Relaxed point defects in Si18C20Al5N4P (Pm)

Each is one defect in a periodic cell, named by the atoms that it adds and removes. Nearby atoms may have rearranged, and its site needn't be the most stable one. Unless it was free, the lattice is the bulk crystal's, which may come from another functional.

Si in place of one P atom (Al40C160N32P7Si145, charge -1), relaxed in r2SCAN:
384
Lattice="10.6781 -12.3333 0.0023 -10.6781 -12.3333 -0.0023 -10.6708 0 -15.1295" pbc="T T T"
Si -13.336 -20.052 -15.125
Si -7.997 -20.051 -15.125
Si -10.682 -18.5 -15.128
Si -13.337 -16.948 -15.125
Si -7.997 -16.947 -15.123
Si -18.676 -13.885 -15.126
Si -13.336 -13.886 -15.124
Si -7.997 -13.885 -15.123
Si -2.657 -13.885 -15.123
Si -16.021 -12.333 -15.128
Si -10.682 -12.333 -15.125
Si -0.004 -12.333 -15.125
Si -18.676 -10.781 -15.126
Si -13.336 -10.781 -15.124
Si -7.997 -10.781 -15.123
Si -2.657 -10.781 -15.122
Si -13.337 -7.719 -15.125
Si -7.997 -7.719 -15.123
Si -10.682 -6.167 -15.128
Si -13.336 -4.614 -15.125
Si -7.997 -4.615 -15.125
C -7.972 -23.059 -13.26
C -7.97 -20.105 -13.262
C -10.754 -18.5 -13.262
C -5.415 -18.499 -13.263
C -13.311 -16.893 -13.258
C -7.971 -16.893 -13.257
C -2.632 -16.892 -13.257
C -13.312 -13.941 -13.257
C -7.973 -13.941 -13.257
C -2.632 -13.941 -13.259
C -16.096 -12.333 -13.263
C -10.756 -12.333 -13.259
C -5.419 -12.333 -13.265
C -0.077 -12.333 -13.263
C -13.312 -10.726 -13.257
C -7.973 -10.726 -13.257
C -2.632 -10.726 -13.259
C -13.311 -7.774 -13.259
C -7.971 -7.774 -13.257
C -2.632 -7.774 -13.257
C -10.754 -6.167 -13.262
C -5.415 -6.168 -13.263
C -7.97 -4.561 -13.262
C -7.972 -1.607 -13.26
C -10.648 -21.583 -13.238
C -15.988 -15.417 -13.238
C -10.649 -15.417 -13.234
C -5.309 -15.416 -13.236
C -5.309 -9.251 -13.236
C -15.988 -9.25 -13.238
C -10.649 -9.25 -13.234
C -10.648 -3.083 -13.238
Si -8.871 -21.581 -12.662
Si -11.571 -20.045 -12.67
Si -6.233 -20.042 -12.671
Si -11.573 -16.958 -12.67
Si -6.233 -16.956 -12.67
Si -14.213 -15.417 -12.661
Si -8.873 -15.417 -12.66
Si -3.533 -15.415 -12.659
Si -16.914 -13.876 -12.671
Si -11.573 -13.877 -12.67
Si -6.234 -13.876 -12.67
Si -0.894 -13.875 -12.665
Si -16.914 -10.79 -12.671
Si -11.573 -10.79 -12.67
Si -6.234 -10.79 -12.67
Si -0.894 -10.792 -12.665
Si -3.533 -9.252 -12.659
Si -14.213 -9.25 -12.661
Si -8.873 -9.25 -12.66
Si -11.573 -7.709 -12.67
Si -6.233 -7.711 -12.67
Si -11.571 -4.622 -12.67
Si -6.233 -4.625 -12.671
Si -8.871 -3.086 -12.662
Al -14.229 -18.501 -12.647
Al -8.89 -18.5 -12.646
Al -19.571 -12.333 -12.644
Al -14.232 -12.333 -12.647
Al -8.891 -12.333 -12.646
Al -3.554 -12.333 -12.647
Al -14.229 -6.165 -12.647
Al -8.89 -6.166 -12.646
N -11.557 -20.046 -10.854
N -6.219 -20.042 -10.854
N -11.559 -16.956 -10.853
N -6.219 -16.954 -10.853
N -16.901 -13.879 -10.856
N -11.561 -13.878 -10.851
N -6.223 -13.878 -10.854
N -0.881 -13.876 -10.856
N -16.901 -10.788 -10.856
N -11.561 -10.789 -10.851
N -6.223 -10.789 -10.854
N -0.881 -10.791 -10.856
N -11.559 -7.71 -10.853
N -6.219 -7.713 -10.853
N -11.557 -4.621 -10.854
N -6.219 -4.625 -10.854
N -8.896 -21.576 -10.845
N -14.241 -15.418 -10.833
N -8.901 -15.417 -10.832
N -3.561 -15.415 -10.834
N -8.902 -9.25 -10.832
N -3.561 -9.252 -10.834
N -14.241 -9.249 -10.833
N -8.896 -3.091 -10.845
N -8.88 -18.499 -10.737
N -3.541 -18.498 -10.735
N -14.223 -12.333 -10.737
N -8.883 -12.333 -10.736
N -3.554 -12.333 -10.75
N 1.794 -12.333 -10.739
N -8.88 -6.168 -10.737
N -3.541 -6.169 -10.736
Al -7.117 -21.582 -10.181
Al -9.779 -20.03 -10.168
Al -4.443 -20.025 -10.17
Al -12.442 -18.504 -10.174
Al -7.104 -18.499 -10.175
Al -9.782 -16.974 -10.171
Al -4.44 -16.969 -10.17
Al -12.456 -15.418 -10.184
Al -7.115 -15.416 -10.183
Al -1.773 -15.41 -10.178
Al -15.126 -13.861 -10.172
Al -9.783 -13.861 -10.172
Al -4.443 -13.858 -10.169
Al 0.9 -13.868 -10.158
Al -17.791 -12.333 -10.173
Al -12.447 -12.333 -10.176
Al -7.106 -12.333 -10.175
Al -1.777 -12.333 -10.162
Al -15.126 -10.806 -10.173
Al -9.783 -10.806 -10.172
Al -4.443 -10.809 -10.169
Al 0.9 -10.799 -10.158
Al -7.115 -9.251 -10.183
Al -1.772 -9.257 -10.178
Al -12.456 -9.248 -10.184
Al -9.782 -7.693 -10.171
Al -4.44 -7.698 -10.17
Al -12.442 -6.163 -10.174
Al -7.104 -6.168 -10.175
Al -9.779 -4.637 -10.168
Al -4.443 -4.642 -10.17
Al -7.117 -3.086 -10.181
C -7.123 -21.571 -8.189
C -7.037 -18.494 -8.152
C -12.482 -15.417 -8.19
C -7.147 -15.416 -8.19
C -1.802 -15.417 -8.188
C 0.9 -13.891 -8.172
C -12.38 -12.333 -8.152
C -7.047 -12.333 -8.152
C -1.768 -12.333 -8.175
C 3.638 -12.333 -8.151
C 0.9 -10.776 -8.172
C -7.147 -9.251 -8.19
C -12.482 -9.249 -8.19
C -1.802 -9.25 -8.188
C -7.037 -6.172 -8.152
C -7.123 -3.096 -8.189
C -4.472 -23.171 -8.149
C -4.468 -19.987 -8.148
C -1.699 -18.5 -8.15
C -9.813 -17 -8.149
C -4.473 -17.002 -8.149
C 0.867 -17.024 -8.145
C -9.816 -13.826 -8.149
C -4.489 -13.833 -8.148
C -9.816 -10.841 -8.149
C -4.489 -10.834 -8.148
C -9.813 -7.667 -8.148
C -4.474 -7.665 -8.149
C 0.867 -7.643 -8.145
C -1.699 -6.167 -8.15
C -4.468 -4.68 -8.148
C -4.473 -1.495 -8.148
Si -7.991 -20.039 -7.553
P -10.67 -18.496 -7.561
P -5.331 -18.494 -7.56
Si -7.995 -16.956 -7.55
Si -0.014 -15.413 -7.555
Si -13.336 -13.875 -7.551
Si -7.997 -13.874 -7.55
Si -2.658 -13.859 -7.561
Si 2.674 -13.89 -7.561
P -10.675 -12.333 -7.56
P -5.338 -12.333 -7.563
Si 0.008 -12.333 -7.566
P 5.339 -12.333 -7.56
Si -13.336 -10.792 -7.551
Si -7.997 -10.793 -7.55
Si -2.658 -10.808 -7.561
Si 2.674 -10.777 -7.561
Si -0.014 -9.254 -7.555
Si -7.995 -7.71 -7.55
P -10.67 -6.171 -7.561
P -5.331 -6.172 -7.56
Si -7.991 -4.628 -7.553
Si -5.366 -21.577 -7.545
Si -2.653 -20.036 -7.549
Si -2.65 -16.951 -7.55
Si -10.711 -15.416 -7.545
Si -5.375 -15.413 -7.545
Si -10.711 -9.251 -7.545
Si -5.375 -9.254 -7.545
Si -2.651 -7.715 -7.55
Si -2.653 -4.63 -7.549
Si -5.366 -3.09 -7.545
C -2.664 -23.124 -5.659
C -5.341 -21.583 -5.656
C -2.665 -20.043 -5.658
C -5.336 -18.5 -5.716
C 0.004 -18.502 -5.714
C -8.005 -16.957 -5.659
C -2.666 -16.958 -5.659
C 2.674 -16.957 -5.659
C -10.681 -15.416 -5.657
C -5.344 -15.417 -5.656
C -0.002 -15.417 -5.657
C -8.005 -13.876 -5.659
C -2.667 -13.875 -5.66
C 2.674 -13.879 -5.66
C -10.674 -12.333 -5.717
C -5.337 -12.333 -5.717
C 0.004 -12.333 -5.658
C 5.344 -12.333 -5.716
C -8.005 -10.791 -5.659
C -2.667 -10.792 -5.66
C 2.674 -10.788 -5.66
C -10.681 -9.25 -5.657
C -5.344 -9.25 -5.656
C -0.002 -9.249 -5.657
C -8.005 -7.709 -5.659
C -2.666 -7.708 -5.659
C 2.674 -7.709 -5.659
C -5.336 -6.167 -5.716
C 0.004 -6.165 -5.714
C -2.665 -4.623 -5.658
C -5.341 -3.084 -5.656
C -2.664 -1.543 -5.659
Si -4.443 -23.117 -5.044
Si -1.778 -21.583 -5.026
Si -4.442 -20.051 -5.042
Si -7.13 -18.502 -5.039
Si -1.789 -18.499 -5.038
Si -9.781 -16.951 -5.042
Si -4.44 -16.948 -5.043
Si 0.896 -16.943 -5.042
Si -7.116 -15.417 -5.027
Si -1.775 -15.412 -5.033
Si 3.557 -15.413 -5.027
Si -9.78 -13.885 -5.042
Si -4.436 -13.883 -5.043
Si 0.89 -13.871 -5.038
Si -12.468 -12.333 -5.039
Si -7.126 -12.333 -5.039
Si -1.773 -12.333 -5.035
Si 3.543 -12.333 -5.044
Si -9.78 -10.782 -5.042
Si -4.435 -10.783 -5.044
Si 0.89 -10.796 -5.038
Si -1.775 -9.255 -5.033
Si 3.557 -9.254 -5.027
Si -7.116 -9.25 -5.027
Si -9.781 -7.716 -5.042
Si -4.441 -7.718 -5.043
Si 0.896 -7.723 -5.042
Si -7.13 -6.164 -5.039
Si -1.789 -6.168 -5.038
Si -4.442 -4.615 -5.042
Si -1.778 -3.084 -5.026
Si -4.443 -1.55 -5.044
C -1.78 -21.584 -3.152
C -4.451 -20.036 -3.164
C 0.888 -20.035 -3.162
C -7.111 -18.5 -3.16
C -1.772 -18.5 -3.158
C -4.451 -16.966 -3.165
C 0.888 -16.965 -3.161
C -7.119 -15.417 -3.153
C -1.78 -15.416 -3.153
C 3.559 -15.416 -3.15
C -9.789 -13.868 -3.165
C -4.451 -13.868 -3.162
C 0.892 -13.875 -3.152
C 6.228 -13.868 -3.163
C -12.449 -12.333 -3.161
C -7.111 -12.333 -3.159
C 3.567 -12.333 -3.159
C -9.789 -10.799 -3.165
C -4.451 -10.798 -3.162
C 0.892 -10.792 -3.152
C 6.228 -10.799 -3.163
C -1.78 -9.251 -3.153
C 3.559 -9.25 -3.15
C -7.119 -9.25 -3.153
C -4.451 -7.701 -3.165
C 0.888 -7.701 -3.161
C -7.111 -6.166 -3.16
C -1.772 -6.166 -3.158
C -4.451 -4.631 -3.164
C 0.888 -4.632 -3.162
C -1.78 -3.083 -3.152
C -1.778 -12.333 -3.148
Si -0.888 -23.123 -2.521
Si -3.562 -21.584 -2.529
Si -0.889 -20.042 -2.521
Si -3.557 -18.5 -2.516
Si 1.782 -18.498 -2.515
Si -6.227 -16.958 -2.524
Si -0.889 -16.955 -2.523
Si 4.449 -16.955 -2.521
Si -8.9 -15.418 -2.53
Si -3.559 -15.417 -2.53
Si 1.777 -15.415 -2.525
Si -6.226 -13.877 -2.523
Si -0.887 -13.875 -2.521
Si 4.449 -13.875 -2.522
Si -8.894 -12.333 -2.517
Si -3.554 -12.333 -2.513
Si 1.78 -12.333 -2.514
Si 7.121 -12.333 -2.514
Si -6.226 -10.79 -2.523
Si -0.887 -10.792 -2.521
Si 4.449 -10.792 -2.522
Si -3.559 -9.25 -2.53
Si 1.777 -9.251 -2.525
Si -8.9 -9.249 -2.53
Si -6.227 -7.709 -2.524
Si -0.889 -7.712 -2.523
Si 4.449 -7.711 -2.521
Si -3.557 -6.166 -2.516
Si 1.782 -6.169 -2.515
Si -0.889 -4.624 -2.521
Si -3.562 -3.082 -2.529
Si -0.888 -1.543 -2.521
C 1.776 -21.583 -0.655
C -6.227 -16.956 -0.65
C -3.563 -15.416 -0.655
C 7.115 -15.416 -0.654
C 7.115 -9.25 -0.654
C -3.563 -9.25 -0.655
C -6.227 -7.71 -0.65
C 1.776 -3.083 -0.655
C -0.887 -23.122 -0.649
C -0.888 -20.044 -0.648
C -3.557 -18.5 -0.631
C 1.782 -18.499 -0.629
C -0.888 -16.955 -0.647
C 4.451 -16.955 -0.647
C 1.776 -15.418 -0.65
C -6.227 -13.878 -0.649
C -0.888 -13.878 -0.644
C 4.451 -13.877 -0.647
C -8.896 -12.333 -0.633
C -3.558 -12.333 -0.625
C 1.782 -12.333 -0.626
C 7.121 -12.333 -0.629
C -6.227 -10.789 -0.649
C -0.888 -10.789 -0.644
C 4.451 -10.789 -0.647
C 1.776 -9.249 -0.65
C -0.888 -7.711 -0.647
C 4.451 -7.711 -0.647
C -3.557 -6.166 -0.631
C 1.782 -6.167 -0.629
C -0.888 -4.622 -0.648
C -0.887 -1.544 -0.649
Si 0.004 -21.583 -0.009
Si 5.328 -18.499 0.002
Si -5.335 -15.417 -0.012
Si 0.004 -15.417 -0.009
Si 5.343 -15.416 -0.01
Si 5.327 -12.333 0.001
Si 5.343 -9.251 -0.01
Si -5.335 -9.25 -0.012
Si 0.004 -9.25 -0.009
Si 5.328 -6.167 0.002
Si 0.004 -3.083 -0.009
